Relaxed surfaces of CaCdFeGaO5 (P212121)

Miller indices refer to the conventional cell with roughly a = 5.4 Å, b = 14.5 Å, c = 5.6 Å. A slab's termination, or an adsorbate's site, needn't be the most stable one. Unless it was free, the lattice is the bulk crystal's, which may come from another functional.

A (001) slab with OH added as an adsorbate (Ca8Cd8Fe8Ga8HO41, net moment 1 μB), relaxed in r2SCAN+U with the first 20 atoms held:
74
Lattice="5.4387 0 0 0 14.4347 0 0 0 25.9395" pbc="T T F"
O 3.675 7.275 6.553
O 3.752 14.22 6.581
O 3.244 10.796 6.826
O 0.229 1.968 7.046
O 0.249 5.231 7.017
Cd 2.509 5.682 7.239
Ca 2.626 1.518 7.322
Ga 4.937 10.813 7.326
Cd 2.496 12.695 7.526
Fe 5.239 0.117 7.61
Fe 5.181 7.029 7.633
Ca 2.507 8.866 7.647
Ga 0.345 3.606 7.817
O 0.195 9.208 7.77
O 0.267 12.349 7.824
O 2.28 3.672 8.137
O 1.499 0.084 8.672
O 1.443 7.053 8.788
O 4.277 0.47 9.229
O 4.224 6.865 9.247
O 4.908 3.642 9.5
O 2.992 12.381 9.808
Ga 3.041 3.651 9.854
O 3.053 9.298 9.894
Cd 5.337 8.808 10.118
Ca 5.337 12.906 10.138
Fe 2.696 14.397 10.262
Fe 2.707 7.238 10.357
Cd 0.202 1.724 10.512
Ca 0.19 5.626 10.546
O 2.464 2.11 10.647
Ga 2.54 10.858 10.697
O 2.51 5.144 10.771
O 0.657 10.798 11.03
O 1.179 14.243 11.501
O 1.164 7.571 11.55
O 3.882 14.064 11.876
O 3.904 7.424 11.961
O 3.373 10.886 12.402
O 5.165 2.107 12.686
O 5.245 5.144 12.747
Ga 5.244 10.797 12.746
Ca 2.86 1.578 12.855
Cd 2.953 5.489 12.957
Fe 5.393 14.411 13.096
Fe 5.429 7.234 13.17
Ca 2.577 8.802 13.24
Cd 2.601 12.865 13.32
Ga 0.276 3.601 13.602
O 0.222 9.239 13.611
O 0.336 12.334 13.576
O 2.151 3.553 13.872
O 1.473 0.37 14.194
O 1.672 6.852 14.24
O 4.133 0.159 14.623
O 4.267 6.911 14.795
O 4.898 3.644 15.311
O 3.058 9.452 15.382
Ga 2.96 3.589 15.59
O 2.866 12.514 15.697
Fe 2.41 0.176 15.813
Fe 2.678 7.045 15.815
Ca 5.185 12.781 15.812
Cd 5.169 8.94 15.941
Ga 2.2 10.863 16.022
Cd 5.179 1.571 16.151
O 2.944 1.964 16.403
O 2.391 5.111 16.354
Ca 0.08 5.704 16.352
O 0.535 10.834 16.604
O 1.312 7.553 16.761
O 0.881 14.411 16.879
O 3.951 7.306 17.267
H 3.435 7.496 18.057

A (001) slab with O added as an adsorbate (Ca8Cd8Fe8Ga8O41, net moment 1.5 μB), relaxed in r2SCAN+U with the first 20 atoms held:
73
Lattice="5.4387 0 0 0 14.4347 0 0 0 25.9395" pbc="T T F"
O 3.675 7.275 6.553
O 3.752 14.22 6.581
O 3.244 10.796 6.826
O 0.229 1.968 7.046
O 0.249 5.231 7.017
Cd 2.509 5.682 7.239
Ca 2.626 1.518 7.322
Ga 4.937 10.813 7.326
Cd 2.496 12.695 7.526
Fe 5.239 0.117 7.61
Fe 5.181 7.029 7.633
Ca 2.507 8.866 7.647
Ga 0.345 3.606 7.817
O 0.195 9.208 7.77
O 0.267 12.349 7.824
O 2.28 3.672 8.137
O 1.499 0.084 8.672
O 1.443 7.053 8.788
O 4.277 0.47 9.229
O 4.224 6.865 9.247
O 4.908 3.644 9.498
O 2.984 12.383 9.816
Ga 3.042 3.66 9.856
O 3.053 9.305 9.875
Cd 5.335 8.81 10.123
Ca 5.332 12.897 10.14
Fe 2.694 14.396 10.256
Fe 2.715 7.252 10.359
Cd 0.204 1.733 10.502
Ca 0.2 5.634 10.539
O 2.465 2.111 10.639
Ga 2.537 10.849 10.7
O 2.516 5.15 10.779
O 0.656 10.8 11.038
O 1.185 7.579 11.55
O 1.171 14.248 11.499
O 3.932 7.459 11.936
O 3.87 14.064 11.888
O 3.374 10.877 12.398
O 5.167 2.098 12.681
O 5.239 5.131 12.715
Ca 2.854 1.588 12.842
Ga 5.244 10.783 12.761
Cd 2.965 5.509 12.968
Fe 5.387 14.421 13.082
Fe 0.016 7.252 13.166
Ca 2.607 8.787 13.301
Cd 2.579 12.841 13.298
Ga 0.271 3.607 13.588
O 0.239 9.239 13.636
O 0.319 12.348 13.568
O 2.141 3.544 13.871
O 1.475 0.364 14.188
O 1.642 6.823 14.249
O 4.136 0.208 14.643
O 4.198 6.85 14.698
O 4.883 3.647 15.296
O 3.144 9.613 15.337
Ga 2.949 3.587 15.585
O 2.863 12.595 15.71
Fe 2.441 0.189 15.783
Fe 2.67 6.996 15.849
Ca 5.188 12.808 15.8
Cd 5.152 8.975 16.034
Cd 5.201 1.612 16.149
Ga 2.221 10.924 16.056
Ca 0.064 5.731 16.337
O 2.948 1.958 16.408
O 2.365 5.086 16.372
O 0.551 10.891 16.605
O 1.286 7.591 16.744
O 0.928 0.019 16.85
O 3.95 7.35 17.072

A (001) slab with O added as an adsorbate (Ca8Cd8Fe8Ga8O41), relaxed in r2SCAN+U with the first 20 atoms held:
73
Lattice="5.4387 0 0 0 14.4347 0 0 0 25.9395" pbc="T T F"
O 3.675 7.275 6.553
O 3.752 14.22 6.581
O 3.244 10.796 6.826
O 0.229 1.968 7.046
O 0.249 5.231 7.017
Cd 2.509 5.682 7.239
Ca 2.626 1.518 7.322
Ga 4.937 10.813 7.326
Cd 2.496 12.695 7.526
Fe 5.239 0.117 7.61
Fe 5.181 7.029 7.633
Ca 2.507 8.866 7.647
Ga 0.345 3.606 7.817
O 0.195 9.208 7.77
O 0.267 12.349 7.824
O 2.28 3.672 8.137
O 1.499 0.084 8.672
O 1.443 7.053 8.788
O 4.277 0.47 9.229
O 4.224 6.865 9.247
O 4.908 3.644 9.501
O 3.005 12.394 9.837
Ga 3.04 3.657 9.859
O 3.06 9.313 9.858
Cd 5.328 8.819 10.116
Ca 5.357 12.912 10.134
Fe 2.699 7.255 10.345
Fe 2.709 14.4 10.278
Cd 0.22 1.73 10.489
Ca 0.181 5.644 10.549
O 2.486 2.111 10.668
Ga 2.547 10.847 10.698
O 2.488 5.146 10.762
O 0.664 10.825 11.011
O 1.164 7.599 11.532
O 1.193 14.261 11.517
O 3.902 7.454 11.922
O 3.879 14.073 11.942
O 3.387 10.824 12.401
O 5.215 2.063 12.664
O 5.163 5.12 12.729
Ga 5.263 10.822 12.732
Ca 2.865 1.581 12.886
Cd 2.925 5.529 12.94
Fe 5.435 14.399 13.107
Fe 5.411 7.281 13.157
Ca 2.623 8.749 13.306
Cd 2.61 12.793 13.312
Ga 0.275 3.592 13.532
O 0.332 12.381 13.54
O 0.284 9.292 13.603
O 2.134 3.605 13.883
O 1.539 6.764 14.192
O 1.516 0.299 14.3
O 4.268 0.313 14.732
O 4.2 7.111 14.719
O 4.891 3.546 15.247
O 3.108 12.319 15.487
Ga 2.98 3.637 15.59
O 2.994 9.233 15.63
Fe 2.68 0.215 15.79
Fe 2.49 7.122 15.824
Cd 5.219 8.973 15.896
Ca 5.331 12.83 15.865
Cd 0.178 1.694 16.093
Ca 5.3 5.708 16.107
Ga 2.291 10.829 16.067
O 2.471 2.073 16.34
O 2.917 5.269 16.375
O 0.598 10.849 16.547
O 0.985 7.422 16.839
O 1.585 13.814 17.113
O 0.33 0.058 17.439

A (001) slab with O added as an adsorbate (Ca8Cd8Fe8Ga8O41, net moment 4 μB), relaxed in r2SCAN+U with the first 20 atoms held:
73
Lattice="5.4387 0 0 0 14.4347 0 0 0 25.9395" pbc="T T F"
O 3.675 7.275 6.553
O 3.752 14.22 6.581
O 3.244 10.796 6.826
O 0.229 1.968 7.046
O 0.249 5.231 7.017
Cd 2.509 5.682 7.239
Ca 2.626 1.518 7.322
Ga 4.937 10.813 7.326
Cd 2.496 12.695 7.526
Fe 5.239 0.117 7.61
Fe 5.181 7.029 7.633
Ca 2.507 8.866 7.647
Ga 0.345 3.606 7.817
O 0.195 9.208 7.77
O 0.267 12.349 7.824
O 2.28 3.672 8.137
O 1.499 0.084 8.672
O 1.443 7.053 8.788
O 4.277 0.47 9.229
O 4.224 6.865 9.247
O 4.908 3.644 9.501
O 2.993 12.386 9.828
Ga 3.04 3.66 9.856
O 3.053 9.311 9.882
Cd 5.331 8.815 10.124
Ca 5.34 12.907 10.134
Fe 2.71 7.245 10.348
Fe 2.695 14.397 10.269
Cd 0.203 1.728 10.508
Ca 0.191 5.634 10.542
O 2.468 2.115 10.646
Ga 2.542 10.855 10.711
O 2.509 5.152 10.774
O 0.656 10.808 11.033
O 1.182 7.586 11.549
O 1.168 14.254 11.497
O 3.93 7.449 11.926
O 3.871 14.075 11.908
O 3.371 10.859 12.421
O 5.178 2.101 12.69
O 5.228 5.144 12.726
Ga 5.249 10.809 12.749
Ca 2.869 1.604 12.847
Cd 2.944 5.544 12.965
Fe 5.402 14.413 13.099
Fe 0.013 7.249 13.16
Ca 2.593 8.745 13.255
Cd 2.611 12.846 13.347
Ga 0.293 3.613 13.573
O 0.242 9.268 13.63
O 0.327 12.363 13.567
O 2.166 3.587 13.862
O 1.497 0.379 14.184
O 1.612 6.828 14.262
O 4.151 0.177 14.69
O 4.223 6.942 14.723
O 4.941 3.669 15.292
O 3.01 9.239 15.464
Ga 3.015 3.704 15.552
O 2.945 12.366 15.629
Fe 2.45 0.279 15.794
Ca 5.237 12.788 15.827
Fe 2.692 7.159 15.868
Cd 5.203 8.938 15.946
Ga 2.235 10.761 16.033
Cd 5.2 1.614 16.175
Ca 0.16 5.753 16.201
O 2.493 5.273 16.302
O 2.943 2.081 16.378
O 0.561 10.826 16.581
O 1.322 7.585 16.801
O 0.949 0.014 16.864
O 4.027 7.307 17.102

A (001) slab with O added as an adsorbate (Ca8Cd8Fe8Ga8O41), relaxed in r2SCAN+U with the first 20 atoms held:
73
Lattice="5.4387 0 0 0 14.4347 0 0 0 25.9395" pbc="T T F"
O 3.675 7.275 6.553
O 3.752 14.22 6.581
O 3.244 10.796 6.826
O 0.229 1.968 7.046
O 0.249 5.231 7.017
Cd 2.509 5.682 7.239
Ca 2.626 1.518 7.322
Ga 4.937 10.813 7.326
Cd 2.496 12.695 7.526
Fe 5.239 0.117 7.61
Fe 5.181 7.029 7.633
Ca 2.507 8.866 7.647
Ga 0.345 3.606 7.817
O 0.195 9.208 7.77
O 0.267 12.349 7.824
O 2.28 3.672 8.137
O 1.499 0.084 8.672
O 1.443 7.053 8.788
O 4.277 0.47 9.229
O 4.224 6.865 9.247
O 4.906 3.646 9.491
O 2.988 12.358 9.808
Ga 3.044 3.661 9.861
O 3.022 9.277 9.897
Cd 5.317 8.827 10.139
Ca 5.334 12.898 10.148
Fe 2.703 7.232 10.331
Fe 2.7 14.378 10.264
Cd 0.21 1.718 10.498
Ca 0.198 5.609 10.53
O 2.464 2.125 10.644
Ga 2.533 10.845 10.718
O 2.53 5.181 10.766
O 0.649 10.788 11.038
O 1.184 14.24 11.488
O 1.172 7.562 11.576
O 4.019 7.528 11.945
O 3.886 14.045 11.869
O 3.376 10.865 12.41
O 5.174 2.082 12.659
O 5.195 5.096 12.657
Ca 2.87 1.569 12.846
Ga 5.25 10.792 12.772
Cd 2.946 5.503 12.987
Fe 0.001 7.266 13.133
Fe 5.402 14.419 13.094
Ca 2.617 8.785 13.335
Cd 2.614 12.857 13.337
Ga 0.273 3.593 13.552
O 0.264 9.252 13.642
O 0.337 12.344 13.575
O 2.145 3.546 13.827
O 1.495 0.353 14.182
O 1.47 6.825 14.15
O 4.156 6.919 14.518
O 4.156 0.205 14.612
O 4.906 3.671 15.26
O 3.127 9.557 15.381
Ga 2.979 3.615 15.542
O 2.893 12.58 15.716
Fe 2.429 0.211 15.811
Ca 5.209 12.837 15.818
Fe 2.785 7.106 15.947
Cd 5.186 9.017 16.1
Ga 2.24 10.924 16.063
Cd 5.191 1.627 16.161
O 2.406 5.175 16.206
Ca 0.139 5.815 16.169
O 2.955 2.007 16.379
O 0.576 10.92 16.631
O 1.366 7.641 16.789
O 0.897 0.039 16.874
O 4.063 7.342 17.106

A (001) slab with O added as an adsorbate (Ca8Cd8Fe8Ga8O41), relaxed in r2SCAN+U with the first 20 atoms held:
73
Lattice="5.4387 0 0 0 14.4347 0 0 0 25.9395" pbc="T T F"
O 3.675 7.275 6.553
O 3.752 14.22 6.581
O 3.244 10.796 6.826
O 0.229 1.968 7.046
O 0.249 5.231 7.017
Cd 2.509 5.682 7.239
Ca 2.626 1.518 7.322
Ga 4.937 10.813 7.326
Cd 2.496 12.695 7.526
Fe 5.239 0.117 7.61
Fe 5.181 7.029 7.633
Ca 2.507 8.866 7.647
Ga 0.345 3.606 7.817
O 0.195 9.208 7.77
O 0.267 12.349 7.824
O 2.28 3.672 8.137
O 1.499 0.084 8.672
O 1.443 7.053 8.788
O 4.277 0.47 9.229
O 4.224 6.865 9.247
O 4.907 3.644 9.5
O 3.059 9.327 9.847
O 2.98 12.396 9.836
Ga 3.04 3.676 9.858
Ca 5.332 12.871 10.118
Cd 5.334 8.798 10.15
Fe 2.694 14.395 10.245
Fe 2.727 7.274 10.373
Cd 0.206 1.752 10.485
Ca 0.204 5.659 10.549
O 2.465 2.106 10.627
Ga 2.537 10.838 10.706
O 2.516 5.148 10.795
O 0.658 10.822 11.05
O 1.158 14.238 11.488
O 1.214 7.588 11.564
O 3.973 7.524 11.901
O 3.849 14.075 11.934
O 3.386 10.872 12.396
O 5.179 2.066 12.691
O 5.203 5.106 12.694
Ca 2.855 1.618 12.819
Ga 5.252 10.776 12.778
Cd 2.953 5.561 12.986
Fe 5.411 14.422 13.031
Fe 0.038 7.284 13.191
Cd 2.555 12.795 13.269
Ca 2.666 8.75 13.398
Ga 0.271 3.615 13.569
O 0.294 12.379 13.575
O 0.318 9.277 13.667
O 2.132 3.525 13.873
O 1.482 0.372 14.179
O 1.599 6.783 14.288
O 4.163 6.94 14.609
O 4.123 0.271 14.748
O 4.878 3.647 15.287
O 3.313 9.888 15.293
Ga 2.953 3.596 15.576
Fe 2.508 0.209 15.74
O 2.833 12.706 15.705
Ca 5.188 12.803 15.786
Fe 2.762 6.987 15.932
Cd 5.293 1.679 16.117
Cd 5.166 8.993 16.143
Ga 2.223 10.983 16.088
Ca 0.129 5.86 16.224
O 2.927 1.928 16.391
O 2.372 5.064 16.387
O 0.586 10.963 16.687
O 1.058 0.059 16.775
O 1.38 7.689 16.754
O 3.997 7.323 17.119

A (001) slab with O added as an adsorbate (Ca8Cd8Fe8Ga8O41), relaxed in r2SCAN+U with the first 20 atoms held:
73
Lattice="5.4387 0 0 0 14.4347 0 0 0 25.9395" pbc="T T F"
O 3.675 7.275 6.553
O 3.752 14.22 6.581
O 3.244 10.796 6.826
O 0.229 1.968 7.046
O 0.249 5.231 7.017
Cd 2.509 5.682 7.239
Ca 2.626 1.518 7.322
Ga 4.937 10.813 7.326
Cd 2.496 12.695 7.526
Fe 5.239 0.117 7.61
Fe 5.181 7.029 7.633
Ca 2.507 8.866 7.647
Ga 0.345 3.606 7.817
O 0.195 9.208 7.77
O 0.267 12.349 7.824
O 2.28 3.672 8.137
O 1.499 0.084 8.672
O 1.443 7.053 8.788
O 4.277 0.47 9.229
O 4.224 6.865 9.247
O 4.908 3.642 9.5
O 2.992 12.378 9.8
Ga 3.041 3.645 9.852
O 3.054 9.293 9.9
Cd 5.338 8.814 10.114
Ca 5.336 12.905 10.142
Fe 2.697 14.394 10.262
Fe 2.708 7.239 10.358
Cd 0.202 1.722 10.514
Ca 0.187 5.624 10.545
O 2.464 2.109 10.647
Ga 2.542 10.86 10.695
O 2.507 5.144 10.761
O 0.662 10.793 11.035
O 1.16 7.569 11.543
O 1.182 14.242 11.502
O 3.886 14.058 11.869
O 3.907 7.416 11.982
O 3.38 10.897 12.392
O 5.159 2.111 12.681
O 5.237 5.147 12.754
Ga 5.244 10.793 12.754
Ca 2.858 1.565 12.856
Cd 2.948 5.466 12.938
Fe 5.393 14.409 13.097
Fe 0.008 7.231 13.166
Ca 2.574 8.823 13.241
Cd 2.605 12.866 13.329
Ga 0.271 3.599 13.606
O 0.217 9.226 13.611
O 0.342 12.328 13.583
O 2.146 3.541 13.865
O 1.468 0.368 14.198
O 1.701 6.846 14.197
O 4.129 0.163 14.605
O 4.312 6.898 14.837
O 4.888 3.64 15.312
O 3.08 9.543 15.322
Ga 2.952 3.571 15.584
O 2.858 12.555 15.724
Fe 2.397 0.17 15.824
Fe 2.653 7.005 15.807
Ca 5.172 12.788 15.819
Cd 5.157 8.972 15.961
Ga 2.2 10.893 16.032
Cd 5.166 1.566 16.151
O 2.941 1.953 16.407
O 2.364 5.078 16.351
Ca 0.088 5.644 16.441
O 0.536 10.854 16.608
O 1.298 7.542 16.733
O 0.862 14.416 16.886
O 3.959 7.328 17.052

A (001) slab with O2H added as an adsorbate (Ca8Cd8Fe8Ga8HO42, net moment 1 μB), relaxed in r2SCAN+U with the first 20 atoms held:
75
Lattice="5.4387 0 0 0 14.4347 0 0 0 25.9395" pbc="T T F"
O 3.675 7.275 6.553
O 3.752 14.22 6.581
O 3.244 10.796 6.826
O 0.229 1.968 7.046
O 0.249 5.231 7.017
Cd 2.509 5.682 7.239
Ca 2.626 1.518 7.322
Ga 4.937 10.813 7.326
Cd 2.496 12.695 7.526
Fe 5.239 0.117 7.61
Fe 5.181 7.029 7.633
Ca 2.507 8.866 7.647
Ga 0.345 3.606 7.817
O 0.195 9.208 7.77
O 0.267 12.349 7.824
O 2.28 3.672 8.137
O 1.499 0.084 8.672
O 1.443 7.053 8.788
O 4.277 0.47 9.229
O 4.224 6.865 9.247
O 4.908 3.644 9.501
O 2.995 12.377 9.807
Ga 3.041 3.651 9.853
O 3.056 9.294 9.897
Cd 5.34 8.805 10.117
Ca 5.34 12.908 10.135
Fe 2.699 14.392 10.259
Fe 2.706 7.241 10.361
Cd 0.206 1.726 10.505
O 2.466 2.109 10.641
Ca 0.184 5.629 10.555
Ga 2.542 10.855 10.697
O 2.506 5.143 10.768
O 0.658 10.8 11.02
O 1.184 14.246 11.499
O 1.162 7.567 11.553
O 3.888 14.059 11.871
O 3.902 7.416 11.975
O 3.375 10.883 12.403
O 5.163 2.109 12.675
Ga 5.248 10.802 12.735
Ca 2.861 1.568 12.844
O 5.232 5.149 12.767
Cd 2.944 5.481 12.95
Fe 5.397 14.416 13.093
Fe 5.429 7.23 13.187
Ca 2.59 8.801 13.264
Cd 2.604 12.866 13.314
Ga 0.273 3.596 13.601
O 0.232 9.245 13.596
O 0.341 12.337 13.569
O 2.149 3.538 13.854
O 1.48 0.365 14.192
O 1.68 6.845 14.228
O 4.143 0.174 14.614
O 4.283 6.97 14.86
O 4.894 3.637 15.308
O 3.068 9.463 15.41
Ga 2.959 3.562 15.571
O 2.888 12.533 15.692
Fe 2.421 0.173 15.811
Fe 2.645 6.999 15.832
Ca 5.2 12.796 15.805
Cd 5.195 8.984 15.901
Ga 2.224 10.887 16.036
Cd 5.184 1.57 16.163
O 2.36 5.078 16.312
O 2.952 1.954 16.409
Ca 0.07 5.684 16.384
O 0.559 10.867 16.612
O 1.255 7.577 16.753
O 0.891 14.414 16.88
O 3.726 6.901 17.475
O 3.962 8.202 18.025
H 3.052 8.445 18.274

A (001) slab with O2H added as an adsorbate (Ca8Cd8Fe8Ga8HO42, net moment 1 μB), relaxed in r2SCAN+U with the first 20 atoms held:
75
Lattice="5.4387 0 0 0 14.4347 0 0 0 25.9395" pbc="T T F"
O 3.675 7.275 6.553
O 3.752 14.22 6.581
O 3.244 10.796 6.826
O 0.229 1.968 7.046
O 0.249 5.231 7.017
Cd 2.509 5.682 7.239
Ca 2.626 1.518 7.322
Ga 4.937 10.813 7.326
Cd 2.496 12.695 7.526
Fe 5.239 0.117 7.61
Fe 5.181 7.029 7.633
Ca 2.507 8.866 7.647
Ga 0.345 3.606 7.817
O 0.195 9.208 7.77
O 0.267 12.349 7.824
O 2.28 3.672 8.137
O 1.499 0.084 8.672
O 1.443 7.053 8.788
O 4.277 0.47 9.229
O 4.224 6.865 9.247
O 4.907 3.651 9.501
O 2.998 12.376 9.802
Ga 3.04 3.655 9.857
O 3.054 9.295 9.894
Cd 5.338 8.811 10.111
Ca 5.34 12.906 10.131
Fe 2.701 14.388 10.265
Fe 2.705 7.236 10.356
Cd 0.219 1.718 10.48
O 2.469 2.111 10.647
Ca 0.176 5.63 10.57
Ga 2.541 10.857 10.695
O 2.506 5.145 10.782
O 0.656 10.803 11.016
O 1.186 14.233 11.495
O 1.165 7.577 11.553
O 3.886 14.055 11.873
O 3.906 7.418 11.966
O 3.371 10.886 12.4
O 5.175 2.091 12.638
Ga 5.244 10.817 12.729
O 5.239 5.15 12.792
Ca 2.874 1.575 12.855
Cd 2.944 5.511 12.982
Fe 5.402 14.407 13.088
Fe 5.435 7.269 13.173
Ca 2.585 8.8 13.258
Cd 2.606 12.866 13.327
Ga 0.293 3.563 13.558
O 0.227 9.262 13.591
O 0.336 12.346 13.569
O 2.16 3.557 13.877
O 1.477 0.378 14.191
O 1.654 6.85 14.264
O 4.138 0.179 14.613
O 4.268 7.009 14.83
O 4.925 3.578 15.267
O 3.024 9.463 15.399
Ga 3.003 3.599 15.591
O 2.88 12.527 15.691
Fe 2.421 0.19 15.808
Ca 5.19 12.805 15.811
Fe 2.698 7.125 15.887
Cd 5.17 9.011 15.898
Ca 0.22 5.637 16.063
Ga 2.204 10.889 16.059
Cd 5.181 1.561 16.189
O 2.524 5.171 16.316
O 2.948 1.978 16.406
O 0.532 10.879 16.61
O 1.224 7.586 16.756
O 0.902 14.412 16.882
O 3.755 7.683 17.46
H 0.072 7.183 17.935
O 4.637 6.711 18.025

A (001) slab with O2H added as an adsorbate (Ca8Cd8Fe8Ga8HO42, net moment 3 μB), relaxed in r2SCAN+U with the first 20 atoms held:
75
Lattice="5.4387 0 0 0 14.4347 0 0 0 25.9395" pbc="T T F"
O 3.675 7.275 6.553
O 3.752 14.22 6.581
O 3.244 10.796 6.826
O 0.229 1.968 7.046
O 0.249 5.231 7.017
Cd 2.509 5.682 7.239
Ca 2.626 1.518 7.322
Ga 4.937 10.813 7.326
Cd 2.496 12.695 7.526
Fe 5.239 0.117 7.61
Fe 5.181 7.029 7.633
Ca 2.507 8.866 7.647
Ga 0.345 3.606 7.817
O 0.195 9.208 7.77
O 0.267 12.349 7.824
O 2.28 3.672 8.137
O 1.499 0.084 8.672
O 1.443 7.053 8.788
O 4.277 0.47 9.229
O 4.224 6.865 9.247
O 4.909 3.647 9.501
O 2.997 12.385 9.821
Ga 3.041 3.662 9.858
O 3.053 9.309 9.885
Cd 5.333 8.812 10.121
Ca 5.343 12.907 10.128
Fe 2.708 7.24 10.349
Fe 2.699 14.39 10.27
Cd 0.211 1.726 10.494
O 2.47 2.114 10.645
Ca 0.186 5.636 10.554
Ga 2.543 10.858 10.708
O 2.509 5.15 10.781
O 0.656 10.812 11.022
O 1.171 14.25 11.493
O 1.181 7.584 11.552
O 3.931 7.439 11.928
O 3.873 14.065 11.909
O 3.372 10.866 12.418
O 5.181 2.09 12.672
O 5.24 5.142 12.75
Ga 5.25 10.822 12.735
Ca 2.875 1.596 12.842
Cd 2.948 5.547 12.981
Fe 5.409 14.402 13.094
Fe 0.003 7.254 13.166
Ca 2.594 8.749 13.246
Cd 2.626 12.843 13.374
Ga 0.309 3.589 13.556
O 0.242 9.275 13.604
O 0.334 12.364 13.568
O 2.179 3.58 13.864
O 1.492 0.389 14.187
O 1.629 6.848 14.268
O 4.144 0.161 14.692
O 4.233 6.981 14.74
O 4.96 3.624 15.275
O 2.987 9.213 15.475
Ga 3.042 3.705 15.555
O 2.962 12.331 15.631
Fe 2.455 0.293 15.793
Ca 5.243 12.775 15.831
Fe 2.708 7.194 15.878
Cd 5.232 8.934 15.882
Ca 0.215 5.721 16.081
Ga 2.238 10.743 16.063
Cd 5.206 1.593 16.183
O 2.563 5.296 16.279
O 2.951 2.085 16.384
O 0.561 10.817 16.601
O 1.286 7.551 16.792
O 0.963 0 16.867
O 3.854 7.628 17.318
O 4.461 6.511 18.045
H 5.221 6.99 18.42

A (001) slab with O2H added as an adsorbate (Ca8Cd8Fe8Ga8HO42, net moment 3 μB), relaxed in r2SCAN+U with the first 20 atoms held:
75
Lattice="5.4387 0 0 0 14.4347 0 0 0 25.9395" pbc="T T F"
O 3.675 7.275 6.553
O 3.752 14.22 6.581
O 3.244 10.796 6.826
O 0.229 1.968 7.046
O 0.249 5.231 7.017
Cd 2.509 5.682 7.239
Ca 2.626 1.518 7.322
Ga 4.937 10.813 7.326
Cd 2.496 12.695 7.526
Fe 5.239 0.117 7.61
Fe 5.181 7.029 7.633
Ca 2.507 8.866 7.647
Ga 0.345 3.606 7.817
O 0.195 9.208 7.77
O 0.267 12.349 7.824
O 2.28 3.672 8.137
O 1.499 0.084 8.672
O 1.443 7.053 8.788
O 4.277 0.47 9.229
O 4.224 6.865 9.247
O 4.908 3.643 9.501
O 2.993 12.385 9.826
Ga 3.04 3.66 9.857
O 3.052 9.309 9.885
Cd 5.332 8.808 10.125
Ca 5.34 12.908 10.13
Fe 2.695 14.393 10.267
Fe 2.708 7.243 10.351
Cd 0.202 1.73 10.507
Ca 0.19 5.634 10.543
O 2.467 2.112 10.644
Ga 2.54 10.856 10.71
O 2.508 5.149 10.778
O 0.653 10.81 11.022
O 1.168 14.256 11.496
O 1.179 7.577 11.553
O 3.927 7.443 11.927
O 3.87 14.066 11.909
O 3.368 10.862 12.422
O 5.173 2.092 12.695
O 5.231 5.138 12.731
Ga 5.248 10.815 12.735
Ca 2.861 1.59 12.841
Cd 2.939 5.543 12.974
Fe 5.402 14.403 13.096
Fe 5.436 7.229 13.168
Ca 2.592 8.742 13.253
Cd 2.62 12.839 13.369
Ga 0.294 3.604 13.572
O 0.246 9.272 13.607
O 0.33 12.36 13.566
O 2.167 3.573 13.856
O 1.489 0.374 14.191
O 1.624 6.851 14.263
O 4.142 0.153 14.695
O 4.226 6.957 14.731
O 4.942 3.656 15.291
Ga 3.016 3.697 15.546
O 3.012 9.199 15.5
O 2.957 12.33 15.642
Fe 2.45 0.278 15.799
Ca 5.246 12.769 15.825
Fe 2.683 7.155 15.868
Cd 5.238 8.922 15.866
Ga 2.245 10.733 16.062
Cd 5.203 1.598 16.16
Ca 0.137 5.755 16.212
O 2.494 5.278 16.265
O 2.945 2.078 16.379
O 0.565 10.804 16.6
O 1.294 7.563 16.79
O 0.951 0.004 16.871
O 3.904 7.47 17.286
O 4.23 6.336 18.15
H 4.522 6.823 18.931

A (001) slab with O2H added as an adsorbate (Ca8Cd8Fe8Ga8HO42, net moment 3 μB), relaxed in r2SCAN+U with the first 20 atoms held:
75
Lattice="5.4387 0 0 0 14.4347 0 0 0 25.9395" pbc="T T F"
O 3.675 7.275 6.553
O 3.752 14.22 6.581
O 3.244 10.796 6.826
O 0.229 1.968 7.046
O 0.249 5.231 7.017
Cd 2.509 5.682 7.239
Ca 2.626 1.518 7.322
Ga 4.937 10.813 7.326
Cd 2.496 12.695 7.526
Fe 5.239 0.117 7.61
Fe 5.181 7.029 7.633
Ca 2.507 8.866 7.647
Ga 0.345 3.606 7.817
O 0.195 9.208 7.77
O 0.267 12.349 7.824
O 2.28 3.672 8.137
O 1.499 0.084 8.672
O 1.443 7.053 8.788
O 4.277 0.47 9.229
O 4.224 6.865 9.247
O 4.909 3.639 9.502
O 2.997 12.394 9.818
Ga 3.041 3.655 9.853
O 3.054 9.309 9.894
Cd 5.329 8.814 10.125
Ca 5.341 12.911 10.135
Fe 2.706 7.23 10.346
Fe 2.695 14.397 10.27
Cd 0.196 1.732 10.526
Ca 0.186 5.633 10.545
O 2.468 2.112 10.645
Ga 2.544 10.868 10.702
O 2.505 5.146 10.765
O 0.662 10.811 11.032
O 1.168 7.578 11.537
O 1.167 14.263 11.498
O 3.921 7.419 11.941
O 3.873 14.07 11.919
O 3.378 10.878 12.406
O 5.176 2.097 12.72
O 5.239 5.128 12.726
Ga 5.249 10.813 12.748
Ca 2.867 1.592 12.839
Cd 2.951 5.518 12.955
Fe 5.412 14.392 13.108
Fe 5.437 7.221 13.182
Ca 2.55 8.769 13.166
Cd 2.643 12.833 13.401
Ga 0.306 3.613 13.597
O 0.223 9.257 13.61
O 0.342 12.36 13.573
O 2.183 3.57 13.864
O 1.5 0.385 14.195
O 1.658 6.852 14.216
O 4.149 0.131 14.723
O 4.292 6.888 14.787
O 4.968 3.673 15.324
O 3.007 9.143 15.389
Ga 3.035 3.712 15.551
O 3.011 12.239 15.615
Fe 2.466 0.31 15.8
Fe 2.717 7.172 15.787
Cd 5.212 8.905 15.919
Ca 5.27 12.737 15.852
Ga 2.276 10.661 16.048
Cd 5.219 1.592 16.165
O 2.498 5.278 16.28
Ca 0.159 5.752 16.336
O 2.966 2.092 16.386
O 0.604 10.766 16.599
O 1.343 7.57 16.801
O 0.978 14.432 16.866
O 3.908 7.373 17.276
H 2.428 8.121 18.113
O 3.391 8.315 18.235
